Relaxed structures from a DFT study of these cases:
- a (110) superlattice of rutile TiO2 and GeO2; 1 and 3 cation planes in turn, stress-free
- rutile GeO2; stress-free

They can include metastable forms, forms that only their symmetry keeps from distorting, and reference structures, such as a clean host or a free molecule. Many lattices were held, and may come from another functional. Learned potentials proposed many of the starting structures, and made any amorphous part.

A crystal, started in the rutile structure (Ge3TiO8), relaxed in PBEsol with the lattice free:
{"group": "Pmm2", "cell": {"a": 6.332, "b": 12.671, "c": 2.892}, "sites": [["Ge", "1b", 0, 0.5, 0.9976], ["Ge", "1d", 0.5, 0.5, 0.4978], ["Ge", "2g", 0, 0.2534, 0.4973], ["Ge", "2h", 0.5, 0.2528, 0.9981], ["O", "2e", 0.1954, 0, 0.4954], ["O", "2f", 0.1932, 0.5, 0.4977], ["O", "2g", 0, 0.157, 0.9969], ["O", "2g", 0, 0.3489, 0.9975], ["O", "2h", 0.5, 0.1014, 0.9966], ["O", "2h", 0.5, 0.4044, 0.9978], ["O", "4i", 0.3065, 0.2531, 0.4978], ["Ti", "1a", 0, 0, 0.9965], ["Ti", "1c", 0.5, 0, 0.5218]]}

A crystal, started in the rutile structure (Ge3TiO8), relaxed in r2SCAN+rVV10 with the lattice free:
{"group": "Pmmm", "cell": {"a": 2.889, "b": 6.304, "c": 12.608}, "sites": [["Ge", "1d", 0.5, 0, 0.5], ["Ge", "1g", 0, 0.5, 0.5], ["Ge", "2q", 0, 0, 0.2537], ["Ge", "2t", 0.5, 0.5, 0.253], ["O", "2m", 0, 0.1957, 0], ["O", "2n", 0, 0.194, 0.5], ["O", "2s", 0.5, 0, 0.1574], ["O", "2s", 0.5, 0, 0.3495], ["O", "2t", 0.5, 0.5, 0.1018], ["O", "2t", 0.5, 0.5, 0.4042], ["O", "4u", 0, 0.3059, 0.2533], ["Ti", "1b", 0.5, 0, 0], ["Ti", "1e", 0, 0.5, 0]]}

A crystal, started in the rutile structure (Ge3TiO8), relaxed in LDA with the lattice free:
{"group": "Pmm2", "cell": {"a": 6.27, "b": 12.544, "c": 2.875}, "sites": [["Ge", "1b", 0, 0.5, 0.998], ["Ge", "1d", 0.5, 0.5, 0.4981], ["Ge", "2g", 0, 0.2535, 0.4978], ["Ge", "2h", 0.5, 0.2528, 0.9983], ["O", "2e", 0.1957, 0, 0.4966], ["O", "2f", 0.1939, 0.5, 0.4981], ["O", "2g", 0, 0.1569, 0.9976], ["O", "2g", 0, 0.3492, 0.998], ["O", "2h", 0.5, 0.1016, 0.9976], ["O", "2h", 0.5, 0.4042, 0.9981], ["O", "4i", 0.3059, 0.2531, 0.4982], ["Ti", "1a", 0, 0, 0.997], ["Ti", "1c", 0.5, 0, 0.5091]]}

A crystal, started in the rutile structure (Ge3TiO8), loosely relaxed in PBEsol with the lattice free:
{"group": "Pmmm", "cell": {"a": 2.892, "b": 6.334, "c": 12.667}, "sites": [["Ge", "1a", 0, 0, 0], ["Ge", "1f", 0.5, 0.5, 0], ["Ge", "2r", 0, 0.5, 0.2466], ["Ge", "2s", 0.5, 0, 0.2474], ["O", "2m", 0, 0.3068, 0], ["O", "2n", 0, 0.3047, 0.5], ["O", "2s", 0.5, 0, 0.0956], ["O", "2s", 0.5, 0, 0.3989], ["O", "2t", 0.5, 0.5, 0.1511], ["O", "2t", 0.5, 0.5, 0.343], ["O", "4u", 0, 0.1935, 0.247], ["Ti", "1c", 0, 0, 0.5], ["Ti", "1h", 0.5, 0.5, 0.5]]}
